Relaxed structures from a DFT study of Cl at the coincidence interface of Mo(110) with Ti(0001)

They can include metastable forms and reference structures, such as a clean host or a free molecule. Learned potentials proposed many of the starting structures, and made any amorphous part.

A slab (ClMo90Ti56, net moment 15.3 μB), relaxed in r2SCAN with the first 29 atoms held:
147
Lattice="0 7.7175 0 -13.6428 0 0 0 0 33.23" pbc="T T F"
Ti -8.291 3.054 13.339
Ti -9.329 5.986 13.331
Ti -7.268 0.128 13.408
Ti -10.351 1.197 13.42
Ti -13.25 1.734 13.438
Ti -2.464 1.994 13.427
Ti -5.329 2.305 13.435
Ti -11.328 4.028 13.448
Ti -0.557 4.403 13.429
Ti -3.414 4.654 13.423
Ti -6.286 5.035 13.434
Ti -1.513 7.059 13.43
Ti -4.371 7.33 13.424
Ti -12.299 6.763 13.455
Mo -11.559 0.61 15.735
Mo -0.627 0.633 15.671
Mo -8.83 0.688 15.682
Mo -3.367 0.73 15.662
Mo -6.092 0.772 15.713
Mo -12.452 3.169 15.702
Mo -9.736 3.237 15.693
Mo -1.538 3.235 15.662
Mo -7.003 3.317 15.715
Mo -4.283 3.332 15.669
Mo -13.357 5.752 15.683
Mo -10.648 5.784 15.722
Mo -2.453 5.841 15.659
Mo -7.922 5.859 15.689
Mo -5.194 5.923 15.683
Ti -2.847 0.355 6.504
Ti -5.771 0.87 6.513
Ti -0.887 2.577 6.523
Ti -3.816 3.1 6.5
Ti -6.744 3.624 6.52
Ti -12.584 4.788 6.545
Ti -1.868 5.324 6.513
Ti -4.792 5.842 6.506
Ti -7.721 6.388 6.533
Ti -13.558 7.544 6.534
Ti -8.691 1.437 6.55
Ti -11.606 2.022 6.559
Ti -9.656 4.206 6.572
Ti -10.627 6.975 6.574
Ti -7.359 0.357 8.718
Ti -13.221 1.525 8.729
Ti -2.489 2.039 8.697
Ti -5.396 2.557 8.692
Ti -8.325 3.122 8.738
Ti -11.281 3.738 8.744
Ti -0.551 4.274 8.716
Ti -3.462 4.777 8.699
Ti -6.381 5.314 8.699
Ti -12.253 6.493 8.736
Ti -1.523 7.017 8.702
Ti -4.431 7.523 8.697
Ti -10.294 0.977 8.757
Ti -9.307 5.913 8.757
Ti -2.871 0.361 11.104
Ti -5.748 0.802 11.102
Ti -0.94 2.64 11.117
Ti -3.835 3.069 11.106
Ti -6.679 3.531 11.103
Ti -9.683 4.14 11.144
Ti -1.906 5.367 11.108
Ti -4.793 5.79 11.105
Ti -7.64 6.265 11.126
Ti -13.61 7.618 11.134
Ti -8.655 1.308 11.153
Ti -11.661 2.092 11.158
Ti -12.625 4.87 11.15
Ti -10.697 6.998 11.152
Mo -13.37 1.96 17.888
Mo -10.626 1.952 17.925
Mo -7.92 1.993 17.934
Mo -5.187 1.995 17.886
Mo -2.456 1.98 17.866
Mo -11.541 4.521 17.909
Mo -0.635 4.535 17.875
Mo -8.821 4.551 17.943
Mo -6.101 4.574 17.894
Mo -3.368 4.56 17.868
Mo -12.456 7.1 17.9
Mo -9.722 7.105 17.939
Mo -7.013 7.146 17.914
Mo -4.277 7.137 17.875
Mo -1.547 7.114 17.87
Mo -11.556 0.689 20.128
Mo -8.815 0.692 20.136
Mo -6.084 0.695 20.124
Mo -3.363 0.698 20.11
Mo -0.64 0.687 20.11
Mo -12.462 3.257 20.119
Mo -9.732 3.266 20.135
Mo -6.991 3.265 20.132
Mo -4.272 3.275 20.113
Mo -1.551 3.263 20.109
Mo -13.374 5.828 20.116
Mo -10.645 5.837 20.134
Mo -7.902 5.833 20.136
Mo -5.177 5.843 20.118
Mo -2.455 5.839 20.106
Mo -13.374 1.979 22.348
Mo -2.454 1.983 22.347
Mo -0.636 4.553 22.342
Mo -12.461 7.124 22.349
Mo -4.269 7.126 22.344
Mo -1.55 7.126 22.348
Mo -10.64 1.979 22.356
Mo -7.909 1.98 22.354
Mo -5.177 1.981 22.36
Mo -11.551 4.55 22.353
Mo -8.814 4.551 22.358
Mo -6.083 4.55 22.366
Mo -3.361 4.553 22.354
Mo -9.729 7.124 22.355
Mo -6.995 7.126 22.362
Mo -11.553 0.693 24.587
Mo -8.818 0.698 24.594
Mo -6.091 0.677 24.575
Mo -3.367 0.694 24.597
Mo -0.635 0.696 24.582
Mo -12.458 3.267 24.585
Mo -9.73 3.267 24.585
Mo -6.988 3.264 24.614
Mo -4.271 3.267 24.614
Mo -1.545 3.267 24.592
Mo -13.368 5.839 24.582
Mo -10.639 5.842 24.589
Mo -7.909 5.838 24.591
Mo -5.167 5.832 24.609
Mo -2.436 5.843 24.572
Mo -2.376 1.942 26.718
Mo -13.354 1.981 26.721
Mo -10.647 1.988 26.715
Mo -7.928 1.981 26.707
Mo -11.546 4.547 26.712
Mo -8.823 4.549 26.72
Mo -0.643 4.552 26.721
Mo -12.457 7.122 26.712
Mo -9.732 7.125 26.712
Mo -6.99 7.125 26.713
Mo -1.536 7.111 26.714
Mo -4.268 7.158 26.708
Mo -5.162 1.958 26.761
Mo -3.315 4.53 26.761
Mo -6.15 4.6 26.763
Cl -4.811 3.663 28.659

A slab (ClMo89Ti56, net moment 14.1 μB), relaxed in r2SCAN with the first 29 atoms held:
146
Lattice="0 7.7175 0 -13.6428 0 0 0 0 33.23" pbc="T T F"
Ti -8.291 3.054 13.339
Ti -9.329 5.986 13.331
Ti -7.268 0.128 13.408
Ti -10.351 1.197 13.42
Ti -13.25 1.734 13.438
Ti -2.464 1.994 13.427
Ti -5.329 2.305 13.435
Ti -11.328 4.028 13.448
Ti -0.557 4.403 13.429
Ti -3.414 4.654 13.423
Ti -6.286 5.035 13.434
Ti -1.513 7.059 13.43
Ti -4.371 7.33 13.424
Ti -12.299 6.763 13.455
Mo -11.559 0.61 15.735
Mo -0.627 0.633 15.671
Mo -8.83 0.688 15.682
Mo -3.367 0.73 15.662
Mo -6.092 0.772 15.713
Mo -12.452 3.169 15.702
Mo -9.736 3.237 15.693
Mo -1.538 3.235 15.662
Mo -7.003 3.317 15.715
Mo -4.283 3.332 15.669
Mo -13.357 5.752 15.683
Mo -10.648 5.784 15.722
Mo -2.453 5.841 15.659
Mo -7.922 5.859 15.689
Mo -5.194 5.923 15.683
Cl -10.011 2.541 4.692
Ti -2.854 0.361 6.509
Ti -5.777 0.864 6.543
Ti -8.654 1.409 6.464
Ti -11.65 2.001 6.494
Ti -0.877 2.576 6.542
Ti -3.803 3.098 6.509
Ti -9.628 4.232 6.501
Ti -1.881 5.323 6.527
Ti -4.784 5.849 6.498
Ti -13.553 7.565 6.548
Ti -6.688 3.636 6.57
Ti -12.644 4.823 6.583
Ti -7.724 6.387 6.559
Ti -10.635 6.904 6.63
Ti -7.394 0.369 8.726
Ti -10.281 0.994 8.707
Ti -13.205 1.537 8.745
Ti -2.482 2.033 8.705
Ti -5.375 2.542 8.717
Ti -8.337 3.105 8.704
Ti -11.271 3.744 8.692
Ti -0.576 4.264 8.744
Ti -3.48 4.777 8.704
Ti -6.368 5.335 8.714
Ti -1.518 7.017 8.7
Ti -4.427 7.508 8.706
Ti -9.295 5.869 8.783
Ti -12.276 6.506 8.768
Ti -2.874 0.362 11.106
Ti -5.751 0.798 11.105
Ti -8.659 1.312 11.14
Ti -11.653 2.092 11.139
Ti -0.943 2.637 11.127
Ti -3.829 3.07 11.109
Ti -6.688 3.531 11.1
Ti -9.683 4.13 11.13
Ti -12.613 4.862 11.149
Ti -1.907 5.372 11.112
Ti -4.794 5.785 11.113
Ti -7.637 6.265 11.132
Ti -10.695 7.01 11.149
Ti -13.616 7.617 11.138
Mo -10.629 1.949 17.926
Mo -13.369 1.958 17.89
Mo -7.923 1.992 17.936
Mo -5.192 1.994 17.885
Mo -2.455 1.977 17.866
Mo -11.539 4.52 17.91
Mo -8.825 4.549 17.944
Mo -0.633 4.534 17.878
Mo -6.103 4.572 17.893
Mo -3.367 4.557 17.865
Mo -12.457 7.097 17.903
Mo -9.727 7.105 17.941
Mo -7.017 7.143 17.916
Mo -4.279 7.136 17.873
Mo -1.547 7.113 17.867
Mo -11.556 0.686 20.136
Mo -8.824 0.691 20.136
Mo -6.088 0.692 20.123
Mo -3.363 0.693 20.106
Mo -0.637 0.679 20.114
Mo -12.462 3.251 20.122
Mo -9.737 3.262 20.143
Mo -7 3.265 20.133
Mo -4.274 3.27 20.109
Mo -1.55 3.258 20.108
Mo -13.375 5.822 20.112
Mo -10.648 5.834 20.144
Mo -7.906 5.835 20.13
Mo -5.18 5.84 20.111
Mo -2.458 5.836 20.102
Mo -5.181 1.975 22.345
Mo -2.456 1.975 22.338
Mo -3.365 4.547 22.337
Mo -0.636 4.55 22.338
Mo -4.272 7.12 22.339
Mo -1.548 7.119 22.345
Mo -13.377 1.976 22.35
Mo -10.644 1.973 22.371
Mo -7.91 1.974 22.36
Mo -11.558 4.547 22.36
Mo -8.829 4.535 22.37
Mo -6.092 4.548 22.355
Mo -12.458 7.13 22.365
Mo -9.73 7.118 22.362
Mo -7.006 7.118 22.351
Mo -11.55 0.69 24.601
Mo -8.842 0.705 24.601
Mo -6.09 0.68 24.573
Mo -3.366 0.693 24.588
Mo -0.639 0.69 24.591
Mo -12.445 3.246 24.595
Mo -9.738 3.262 24.605
Mo -7.001 3.259 24.598
Mo -4.272 3.255 24.589
Mo -1.549 3.268 24.566
Mo -13.37 5.838 24.584
Mo -10.645 5.833 24.594
Mo -7.914 5.829 24.59
Mo -5.179 5.834 24.582
Mo -2.459 5.831 24.577
Mo -13.452 1.982 26.69
Mo -7.833 1.967 26.691
Mo -5.216 1.979 26.717
Mo -2.419 1.966 26.718
Mo -3.354 4.511 26.709
Mo -0.638 4.536 26.705
Mo -11.578 4.577 26.682
Mo -8.823 4.609 26.679
Mo -6.077 4.579 26.704
Mo -12.465 7.059 26.678
Mo -9.712 7.092 26.681
Mo -7.003 7.129 26.707
Mo -1.561 7.087 26.704
Mo -4.28 7.152 26.708
